Relaxed point defects in LiF (Fm-3m)

Each is one defect in a periodic cell, named by the atoms that it adds and removes. Nearby atoms may have rearranged, and its site needn't be the most stable one. Unless it was free, the lattice is the bulk crystal's, which may come from another functional.

One F vacancy (F50Li51, net moment 1 μB), relaxed in r2SCAN:
101
Lattice="-7.98 1.995 5.985 -7.98 1.995 -5.985 -1.995 -7.98 -5.985" pbc="T T T"
Li -7.981 -6.027 -9.975
Li -10.017 -3.989 -9.975
Li -9.973 -5.981 -7.983
F -7.98 -5.995 -7.969
Li -5.989 -5.983 -7.983
F -13.965 -3.99 -7.982
Li -11.975 -3.991 -7.974
F -9.985 -3.99 -7.969
Li -9.971 -1.997 -7.983
F -7.98 -1.985 -7.969
Li -7.98 -3.99 -7.937
Li -7.98 -5.991 -5.98
F -5.985 -5.985 -5.983
Li -3.995 -5.986 -5.991
F -15.96 -4 -5.996
Li -13.969 -3.988 -5.982
F -11.971 -3.991 -5.983
Li -9.981 -3.99 -5.98
F -7.98 -3.99 -5.979
Li -5.979 -3.99 -5.98
F -13.955 -1.995 -5.996
Li -11.965 -1.994 -5.991
F -9.975 -1.995 -5.983
Li -7.98 -1.989 -5.98
F -5.985 -1.995 -5.983
Li -9.976 0.001 -5.986
F -7.981 0.001 -5.983
F -7.979 -5.985 -3.99
Li -5.984 -5.985 -3.99
F -3.993 -5.984 -3.99
F -13.957 -4 -3.99
Li -11.968 -3.996 -3.99
F -9.975 -3.991 -3.99
Li -7.98 -3.99 -3.99
F -5.985 -3.989 -3.99
Li -3.992 -3.984 -3.99
Li -13.923 -1.996 -3.99
F -11.967 -1.996 -3.99
Li -9.976 -1.995 -3.99
F -7.981 -1.995 -3.99
Li -5.985 -1.994 -3.99
F -3.992 -1.992 -3.99
F -13.955 0.008 -3.99
Li -11.966 0.004 -3.99
F -9.978 -0.002 -3.99
Li -7.986 -0.002 -3.99
F -5.986 -0.003 -3.99
Li -9.979 1.991 -3.99
F -7.99 1.987 -3.99
Li -7.98 -5.991 -2
F -11.971 -3.991 -1.997
Li -9.981 -3.99 -2
F -7.98 -3.99 -2.001
Li -5.979 -3.99 -2
F -3.989 -3.989 -1.997
F -13.955 -1.995 -1.984
Li -11.965 -1.994 -1.989
F -9.975 -1.995 -1.997
Li -7.98 -1.989 -2
F -5.985 -1.995 -1.997
Li -3.989 -1.994 -1.994
F -1.995 -1.994 -1.994
Li -13.967 -0.004 -1.998
F -11.969 0 -1.994
Li -9.976 0.001 -1.994
F -7.981 0.001 -1.997
Li -5.984 -0.005 -1.989
F -3.99 -0.001 -1.994
F -13.964 1.994 -1.997
Li -11.969 1.994 -1.994
F -9.976 1.995 -1.994
Li -9.973 -5.981 0.003
F -9.985 -3.99 -0.011
Li -7.98 -3.99 -0.043
F -11.969 -1.994 0.002
Li -9.971 -1.997 0.003
F -7.98 -1.985 -0.011
Li -5.987 -1.999 0.003
F -3.989 -1.995 -0.001
Li -11.969 0.001 -0.001
F -9.975 0.001 -0.001
Li -7.981 0.005 -0.006
F -5.984 -0.001 0.002
Li -3.989 -0.001 -0.001
F -1.996 0 -0.001
Li -13.964 1.99 -0.006
F -11.97 1.994 -0.001
Li -9.976 1.994 -0.001
F -7.98 1.995 0.002
F -9.983 -1.985 1.995
Li -7.979 -1.953 1.995
Li -9.979 0.004 1.995
F -7.979 0.003 1.995
Li -5.979 0.002 1.995
F -3.987 0.002 1.995
Li -11.966 1.991 1.995
F -9.973 1.992 1.995
Li -7.98 1.994 1.995
Li -7.981 0.005 3.996
Li -9.976 1.994 3.991
F -7.98 1.995 3.988
